Relaxed structures: amorphous Ge42Ti33Nb6Te19 oxide

A learned potential made each cell by melting and quenching, and DFT then relaxed it at 0 K.

A cell of the glass, with its volume free (Ge14Nb2O67Te6Ti11), relaxed in r2SCAN+rVV10:
100
Lattice="11.3394 0 0 0 11.3394 0 0 0 11.3394" pbc="T T T"
Ti 1.601 1.669 0.003
O 6.67 7.124 0.063
O 9.461 11.136 0.201
Te 10.06 7.199 0.361
Ti 5.483 3.484 0.49
O 1.936 5.53 0.515
O 9.31 5.426 0.651
Te 3.587 6.423 0.844
O 6.897 10.126 0.917
O 0.37 1.209 1.196
O 4.595 4.859 1.31
Ti 3.485 9.999 1.291
O 4.599 0.071 1.448
Ge 6.297 0.519 1.363
O 2.465 2.637 1.376
O 8.85 8.156 1.433
Nb 6.731 8.319 1.409
Ge 10.075 0.769 1.506
O 4.83 8.708 1.639
O 9.108 2.225 1.743
O 6.114 2.312 1.714
Ti 9.559 4.024 1.901
O 11.278 3.953 2.123
Ge 1.552 3.421 2.648
O 2.269 10.13 2.604
O 7.219 0.211 2.906
O 6.755 7.21 2.998
O 10.408 11.227 2.987
O 2.205 4.972 3.11
O 8.871 4.633 3.448
O 11.179 8.779 3.441
O 2.5 7.631 3.549
Ge 1.547 9.1 3.824
Te 9.551 9.809 3.933
O 1.205 2.504 4.111
Te 7.675 1.422 4.288
Ti 2.738 6.061 4.435
O 4.687 5.649 4.547
Ge 6.011 6.834 4.516
O 8.854 0.153 4.978
O 5.297 8.27 5.119
Ti 8.81 5.281 5.15
O 1.646 9.75 5.426
O 6.273 0.962 5.457
O 3.051 4.049 5.484
O 7.243 6.087 5.507
O 9.995 6.62 5.483
Ge 1.986 2.616 5.692
O 6.058 3.482 5.839
O 1.729 6.508 5.811
O 10.115 9.539 5.751
O 2.914 1.217 6.073
O 9.216 3.913 6.244
Ge 4.652 4.434 6.154
O 4.096 10.465 6.391
Ge 10.033 7.989 6.572
Ti 5.35 9.338 6.591
O 7.016 10.136 6.746
Ti 2.247 10.87 6.742
Ti 6 1.927 7.025
O 0.98 3.093 7.055
O 4.436 5.847 7.133
O 0.659 0.381 7.2
O 0.085 7.869 7.614
O 8.583 8.038 7.561
O 4.511 3.142 7.662
Te 1.089 6.249 7.696
O 7.586 2.248 7.75
Ge 8.983 3.321 7.88
Ge 8.093 9.679 8.007
O 4.998 8.495 8.2
Ge 0.555 1.769 8.257
O 5.439 0.678 8.386
O 2.51 7.226 8.41
O 9.516 10.571 8.441
O 2.485 10.158 8.511
O 10.238 2.371 8.553
Ti 4.375 6.866 8.628
O 8.655 4.68 8.916
O 6.315 6.211 8.892
Ge 3.474 3.063 9.065
O 2.242 1.825 9.157
O 2.622 4.6 9.171
O 7.161 9.867 9.508
O 0.27 6.008 9.691
O 0.244 0.782 9.878
Te 5.639 10.939 9.891
Nb 7.586 5.801 10.045
Ti 10.402 10.801 10.002
Ge 1.971 9.857 10.125
O 9.008 7.257 10.161
O 0.246 9.443 10.343
Ge 1.3 4.8 10.384
O 4.218 6.392 10.446
O 4.371 2.806 10.533
O 0.677 3.237 10.721
O 6.538 0.931 10.903
O 6.884 4.34 11.063
O 2.893 8.791 11.201
O 2.459 11.25 11.197

A cell of the glass, with its volume free (Ge14Nb2O67Te6Ti11), relaxed in r2SCAN+rVV10:
100
Lattice="11.2108 0 0 0 11.2108 0 0 0 11.2108" pbc="T T T"
O 4.78 7.096 0.012
Te 3.257 0.132 0.249
O 1.35 3.679 0.265
O 10.122 2.566 0.359
Ge 0.339 7.848 0.396
O 10.725 9.569 0.624
O 2.008 7.695 0.818
Ge 6.98 1.529 0.972
Ti 3.775 8.244 0.994
O 7.085 11.043 1.02
O 5.415 2.283 1.089
O 3.728 4.539 1.107
O 10.162 4.796 1.21
O 4.801 9.768 1.409
O 2.028 0.11 1.699
Ge 1.945 3.797 1.929
O 10.732 7.437 1.944
O 6.629 7.73 1.901
Ti 9.964 2.342 2.132
O 6.093 4.947 2.135
O 7.988 2.291 2.241
Nb 6.661 9.51 2.232
Ge 10.19 10.061 2.282
O 10.229 0.61 2.376
Ti 4.835 3.383 2.459
O 1.622 5.424 2.523
Ti 10.137 5.92 2.631
O 3.111 2.716 2.67
O 3.927 7.385 2.679
O 8.611 9.538 2.72
O 0.459 3.071 2.816
O 8.404 6.222 2.891
O 0.395 9.653 3.275
Te 6.61 6.207 3.449
Ge 1.789 10.737 3.355
Ti 2.927 6.21 3.575
O 9.471 3.444 3.704
O 3.229 9.86 3.738
O 5.787 2.603 3.75
O 5.964 9.547 3.918
Ti 7.563 3.028 4.146
O 4.128 4.846 4.133
O 10.826 5.557 4.341
O 1.502 0.78 4.533
Ge 11.136 3.785 4.491
O 7.165 4.717 4.661
O 1.672 3.94 4.976
O 2.243 6.899 5.057
Ti 4.444 9.612 5.081
O 7.83 1.892 5.487
Ti 3.305 3.858 5.528
Te 0.331 7.427 5.692
O 10.307 11.016 5.696
O 10.845 2.65 5.817
O 5.067 11.128 5.767
Ti 0.37 1.021 5.928
O 5.16 8.053 6.042
O 9.619 8.276 6.089
O 3.68 2.249 6.278
O 2.849 9.684 6.291
Ge 9.42 9.868 6.715
O 7.78 10.528 6.823
O 11.172 5.995 6.858
Ge 7.601 1.063 7.001
O 3.196 4.918 7.028
Ge 4.565 0.971 7.066
O 1.05 8.032 7.473
O 1.18 0.794 7.592
O 6.077 1.548 7.733
Te 5.071 7.165 7.662
O 8.811 1.65 8.105
Te 2.527 9.708 8.114
O 10.244 10.072 8.242
O 3.78 0.054 8.356
O 6.67 7.855 8.445
O 3.904 8.36 8.541
Ge 2.52 4.516 8.585
Ti 11.194 6.806 8.614
O 9.4 6.927 8.565
O 2.718 2.82 8.955
O 0.863 4.997 8.958
Ge 1.365 1.704 9.077
O 11.101 2.639 9.337
Ge 8.054 7.516 9.503
O 3.491 5.539 9.588
Ti 9.292 1.883 9.819
O 9.067 4.208 9.859
O 0.171 8.484 9.859
Ge 10.057 9.795 9.984
O 5.946 4.583 10.295
O 8.483 9.015 10.262
O 9.722 0.272 10.384
O 1.671 0.607 10.392
O 7.596 2.234 10.676
Nb 10.973 4.303 10.682
O 11.113 6.28 10.656
O 7.779 6.426 10.837
O 3.047 9.628 10.819
Ge 4.498 5.388 11.014
Te 7.66 4.554 11.175

A cell of the glass, with its volume free (Ge14Nb2O69Te7Ti11), relaxed in r2SCAN+rVV10:
103
Lattice="11.1659 0 0 0 11.1659 0 0 0 11.1659" pbc="T T T"
Ge 7.852 5.373 0.246
O 9.655 9.958 0.227
Ti 1.728 0.912 0.292
O 5.66 8.136 0.358
Ge 4.327 2.339 0.599
Ge 10.927 5.767 0.602
O 0.154 7.501 0.7
O 1.473 10.195 0.796
O 3.623 0.792 0.887
O 6.135 2.256 0.883
O 6.838 10.546 0.913
Te 1.871 8.37 0.958
O 9.314 5.593 1.198
O 6.553 5.656 1.397
Ge 8.349 9.788 1.358
Ge 1.964 3.476 1.739
O 0.896 4.945 1.715
O 3.809 3.565 1.818
Ti 6.331 7.45 1.828
O 8.005 8.126 1.804
O 1.26 1.868 1.936
Ge 6.762 2.426 2.507
O 8.475 2.636 2.697
O 8.928 10.481 2.891
Te 10.748 11.13 2.86
O 5.437 8.436 3.146
O 6.175 0.933 3.234
O 5.932 3.672 3.444
O 2.253 4.179 3.506
O 0.772 7.068 3.536
O 0.413 9.57 3.452
Ti 4.222 4.311 3.894
O 4.068 6.123 4.003
O 8.676 4.918 4.113
Te 0.714 5.292 4.123
O 10.503 0.981 4.449
O 3.692 2.105 4.484
Ge 5.15 1.064 4.622
Te 8.418 3.169 4.757
O 7.079 7.201 4.779
Te 6.208 8.96 4.792
O 4.651 10.591 4.88
Ti 0.389 8.389 5.107
O 2.34 8.543 5.284
Ti 8.35 6.177 5.479
Ti 3.339 6.937 5.546
O 10.073 6.981 5.486
O 1.801 5.841 5.566
O 10.026 3.461 5.683
O 4.487 4.282 5.696
O 1.423 3.06 5.819
O 4.771 8.322 5.85
O 10.638 9.805 5.819
O 5.973 1.888 5.925
Ge 2.762 1.989 6.034
O 2.326 0.3 6.088
O 8.362 0.333 6.115
Ge 10.124 0.257 6.076
O 7.241 4.377 6.122
Ti 3.389 9.973 6.372
Nb 5.773 3.542 6.942
Ge 0.081 3.059 6.99
O 0.59 7.986 6.992
O 7.593 9 6.996
O 10.82 1.356 7.246
O 8.431 6.29 7.311
O 3.402 6.654 7.401
O 3.713 2.518 7.476
Ti 10.359 6.841 7.537
O 4.64 10.911 7.487
O 10.931 4.8 7.572
Te 7.578 10.709 7.759
O 2.678 9.361 7.919
O 5.905 7.345 8.186
O 6.84 2.544 8.311
O 5.271 4.782 8.309
O 9.398 10.667 8.351
O 1.119 3.057 8.548
Ti 7.727 7.615 8.652
O 9.573 7.961 8.662
Ti 1.303 8.503 8.766
Te 4.48 6.401 8.917
Ge 0.89 4.895 9.026
O 0.586 6.665 8.967
Ti 2.969 2.938 9.212
Ge 4.176 11.14 9.156
O 2.671 4.823 9.296
O 0.336 9.789 9.416
O 2.748 0.951 9.535
O 7.255 9.343 9.553
O 5.752 0.517 9.943
Ge 10.151 10.908 9.968
Nb 7.062 2.125 10.102
O 4.661 2.934 10.128
O 7.727 6.513 10.103
O 4.308 9.68 10.118
O 8.519 1.075 10.206
O 11.032 4.652 10.44
O 2.327 7.985 10.366
O 0.098 0.953 10.615
O 7.77 3.787 10.694
Ge 5.973 9.756 10.731
O 2.242 2.88 11.116

A cell of the glass, with its volume free (Ge14Nb2O67Te6Ti11), relaxed in r2SCAN+rVV10:
100
Lattice="10.9455 0 0 0 10.9455 0 0 0 10.9455" pbc="T T T"
O 7.57 3.488 0.087
O 5.627 5.922 0.09
O 1.228 0.801 0.153
O 10.171 5.329 0.256
Ge 8.842 6.509 0.398
O 5.389 0.161 0.828
Te 4.253 1.95 0.908
O 0.958 8.52 0.912
O 9.119 8.101 1.067
O 3.479 6.806 1.175
O 10.486 2.589 1.333
O 3.282 3.661 1.37
Ge 6.866 4.016 1.641
O 8.066 5.521 1.613
O 10.029 10.656 1.638
Ti 0.393 0.998 1.716
Ti 9.626 4.101 1.681
Ge 2.397 7.988 1.772
Ge 10.44 8.963 1.797
Ti 5.201 6.715 1.976
O 5.734 2.521 2.052
O 3.441 9.357 2.146
O 6.406 8.105 2.357
O 5.71 5.039 2.469
O 8.186 3.382 2.776
Te 6.786 9.874 2.899
O 3.996 1.142 3.008
Te 2.519 4.226 3.007
O 1.375 10.926 2.989
O 1.572 2.475 3.062
O 10.452 4.931 3.075
O 1.7 7.131 3.174
Ge 3.087 10.62 3.329
O 10.448 8.525 3.524
O 4.455 6.876 3.673
O 5.245 10.038 4.035
O 7.104 1.28 4.065
O 3.966 3.67 4.081
Nb 5.391 2.3 4.182
O 8.332 6.74 4.211
O 7.946 9.445 4.301
O 10.157 1.949 4.385
Ge 9.604 5.568 4.467
Ge 0.885 2.273 4.743
Ti 8.37 2.459 4.718
Te 0.893 7.945 4.69
O 1.349 3.979 4.981
O 2.96 9.917 4.978
O 6.576 3.444 5.144
O 10.897 6.42 5.345
O 8.86 4.338 5.447
Ti 4.549 6.637 5.436
Ti 7.863 7.966 5.449
O 4.639 1.385 5.575
O 2.779 6.031 5.568
O 6.004 8.07 5.558
O 1.856 1.388 5.909
Ti 4.901 9.684 5.885
O 0.274 10.138 5.906
O 5.521 5.414 6.334
Ge 1.995 4.731 6.528
Ge 1.911 10.561 6.488
O 8.462 2.093 6.557
Ti 7.171 4.716 6.623
O 9.301 8.486 6.609
O 6.351 10.475 6.565
O 3.991 8.018 6.748
O 7.838 6.455 6.839
O 3.327 3.642 6.991
O 3.551 10.753 7.228
O 0.624 3.809 7.311
Nb 3.911 1.924 7.384
O 1.545 8.729 7.417
Ti 10.512 9.566 7.615
O 1.835 5.944 7.921
Ge 2.696 7.505 7.895
O 5.52 2.308 8.031
Ge 9.057 1.748 8.147
O 9.211 10.912 8.062
Ti 7.132 10.475 8.217
O 0.957 0.033 8.259
O 9.874 5.641 8.35
Ti 8.888 7.283 8.281
O 7.188 4.181 8.358
O 7.477 8.784 8.438
O 10.253 8.328 8.931
O 2.93 1.713 9.047
Te 0.162 4.435 9.033
O 10.018 2.809 9.14
O 5.563 10.668 9.072
O 7.622 1.46 9.183
O 3.61 7.332 9.389
Ge 6.626 2.941 9.538
Ge 2.03 0.328 9.619
Te 5.549 7.016 9.563
O 7.965 6.793 9.872
O 3.082 9.971 10.174
O 5.107 2.95 10.448
Ge 4.812 10.063 10.507
O 5.548 8.488 10.788

A cell of the glass, with its volume free (Ge14Nb2O67Te6Ti11), relaxed in r2SCAN+rVV10:
100
Lattice="11.0588 0 0 0 11.0588 0 0 0 11.0588" pbc="T T T"
Ge 9.843 6.205 0.03
Te 6.505 0.979 0.221
Ti 6.987 6.369 0.24
O 7.238 10.225 0.194
O 9.919 10.246 0.173
Ge 9.047 3.226 0.35
O 3.67 4.957 0.456
O 3.883 8.054 0.567
Ti 1.618 4.743 0.736
O 8.767 7.459 0.71
O 10.363 2.094 0.955
O 5.835 3.382 0.997
O 10.872 5.205 0.99
O 1.135 10.821 1.341
Ge 4.05 6.471 1.372
O 2.055 6.462 1.537
O 1.65 3.193 1.558
O 5.856 6.496 1.589
Te 2.891 10.342 1.84
O 8.287 3.448 2.005
O 6.695 1.112 2.099
O 10.824 7.875 2.242
Ti 6.532 2.941 2.601
Ge 1.343 7.48 2.783
Ti 9.039 7.682 2.806
O 7.52 8.735 2.78
O 8.616 5.959 2.867
O 2.236 8.987 3.014
O 3.889 6.516 3.134
O 2.997 0.578 3.171
O 10.671 3.985 3.432
Te 1.045 2.732 3.459
O 6.005 4.458 3.638
O 2.315 4.211 3.689
Ti 8.92 4.35 3.728
O 4.958 9.888 3.77
Ge 6.333 8.863 4.057
Ge 5.144 5.866 4.179
O 8.007 2.741 4.31
O 5.643 1.679 4.416
O 1.38 6.812 4.439
O 9.53 8.04 4.588
O 6.105 7.225 4.717
Nb 4.174 0.377 4.88
O 8.766 5.178 5.338
Te 2.103 5.25 5.298
O 3.069 1.862 5.401
O 0.77 2.931 5.444
O 7.239 9.592 5.412
O 3.97 5.498 5.51
Ge 6.927 2.161 5.576
O 2.752 10.166 5.712
Te 0.921 9.838 5.8
Ge 8.705 8.796 5.91
O 5.118 0.002 6.384
O 6.229 3.46 6.493
O 0.605 0.507 6.642
Ge 1.766 1.947 6.629
O 9.716 10.079 6.558
O 7.584 0.99 6.723
Ge 9.032 5.893 6.871
O 8.642 7.563 7.185
O 0.865 8.597 7.249
O 9.778 2.386 7.278
O 10.717 5.565 7.327
O 6.278 5.94 7.531
Ti 9.52 0.58 7.669
Ti 6.348 10.764 7.733
O 1.309 3.364 7.822
O 2.126 6.118 7.779
O 6.304 8.944 7.845
O 2.895 1.338 7.884
Ge 6.645 4.279 7.976
O 8.461 4.641 8.024
Ti 10.375 3.756 8.197
Ti 0.74 7.156 8.43
Ge 2.4 4.579 8.615
Ti 5.876 7.37 8.616
O 4.055 4.267 8.781
O 4.118 7.661 8.84
O 8.131 10.79 8.754
O 5.333 0.365 9.005
O 10.53 0.521 9.121
O 6.327 3.278 9.353
Ti 3.453 0.949 9.499
O 10.286 6.837 9.541
O 10.053 3.414 9.88
O 1.566 7.905 9.867
O 1.363 4.813 9.982
Ge 3.204 8.493 10.047
O 6.863 7.805 10.131
O 3.18 10.218 10.129
O 5.81 5.586 10.181
Te 8.593 9.422 10.18
O 1.672 1.324 10.283
Ge 4.933 3.912 10.426
O 4.058 2.309 10.54
O 8.104 1.83 10.762
Nb 0.119 0.736 10.999
O 8.448 5.01 11.006

A cell of the glass, with its volume free (Ge14Nb2O69Te7Ti11), relaxed in r2SCAN+rVV10:
103
Lattice="11.4612 0 0 0 11.4612 0 0 0 11.4612" pbc="T T T"
O 8.377 2.947 0.5
O 1.68 9.148 0.496
Ge 0.733 3.883 0.591
O 0.783 5.643 0.66
O 9.75 7.128 0.91
O 5.839 7.143 1.035
O 6.129 0.258 1.17
O 1.108 0.424 1.159
O 10.996 2.701 1.194
O 8.888 0.497 1.527
O 10.589 9.997 1.49
Te 2.501 10.598 1.509
O 3.965 1.871 1.819
Ti 9.251 2.225 1.931
O 1.715 3.261 2.013
O 7.888 5.533 2.225
O 3.434 7.246 2.207
Ge 0.762 1.708 2.399
Te 3.94 3.648 2.43
Ti 5.643 1.185 2.648
O 5.878 3.134 2.678
Te 9.188 6.757 2.743
Nb 5.215 7.124 2.817
O 10.55 5.467 3.017
O 10.649 1.23 3.129
O 1.82 9.419 3.072
Ti 10.06 10.832 3.085
O 8.52 3.15 3.301
O 8.369 10.22 3.345
O 6.697 8.249 3.423
O 5.454 5.454 3.497
O 1.709 0.957 3.684
Ti 7.228 4.339 3.688
Nb 2.294 7.734 3.74
O 1.912 5.811 3.846
O 4.466 0.375 3.882
O 6.966 1.087 3.975
O 3.571 3.126 4.221
O 0.288 7.627 4.207
Ge 0.231 5.664 4.416
O 4.226 8.016 4.409
Ge 3.161 1.392 4.501
O 10.808 10.1 4.512
Te 7.088 9.672 4.591
O 8.186 5.676 4.728
O 0.332 3.889 4.823
O 6.747 3.534 5.386
O 8.45 8.764 5.57
O 2.169 8.185 5.702
Ti 0.402 9.019 5.666
Te 6.393 1.727 5.766
O 10.707 6.062 5.893
O 11.111 1.54 6.072
O 3.012 1.313 6.212
Ge 11.11 3.284 6.311
Ti 9.056 5.539 6.306
Ti 4.044 8.391 6.338
O 1.232 10.565 6.251
O 6.03 8.442 6.362
O 7.997 1.209 6.622
O 9.463 3.8 6.668
O 3.72 10.031 6.859
Ge 7.63 8.256 7.102
O 11.083 8.567 7.293
Ge 2.558 11.394 7.263
Te 10.896 0.218 7.409
O 8.232 6.691 7.527
O 3.967 7.105 7.605
O 0.625 3.7 7.703
O 6.064 2.054 7.99
O 7.96 9.637 8.139
O 1.093 0.558 8.276
Ti 8.022 1.735 8.524
O 3.489 3.287 8.514
O 3.674 0.409 8.595
O 9.846 1.307 8.589
Ge 4.507 1.909 8.822
Ti 1.875 3.933 8.957
Ge 0.014 8.665 9
O 1.749 9.052 9.014
O 8.182 3.414 9.158
O 2.13 5.72 9.222
Ge 3.637 6.59 9.224
O 6.759 7.873 9.734
O 11.084 7.159 9.803
Ti 7.292 9.574 9.847
O 10.676 10 9.778
O 4.901 5.603 9.943
O 7.571 0.649 9.985
O 5.704 10.357 10.189
O 3.809 7.946 10.36
O 5.032 1.868 10.52
Ge 2.7 9.295 10.476
O 1.438 3.27 10.601
Ge 8.591 4.097 10.693
O 10.269 4.677 10.771
Ti 6.193 6.545 10.811
Ge 6.003 0.474 10.904
O 7.607 5.49 10.91
O 3.299 10.822 11.105
Ge 10.822 6.298 11.278
O 8.435 9.778 11.28
Te 9.902 10.95 11.437
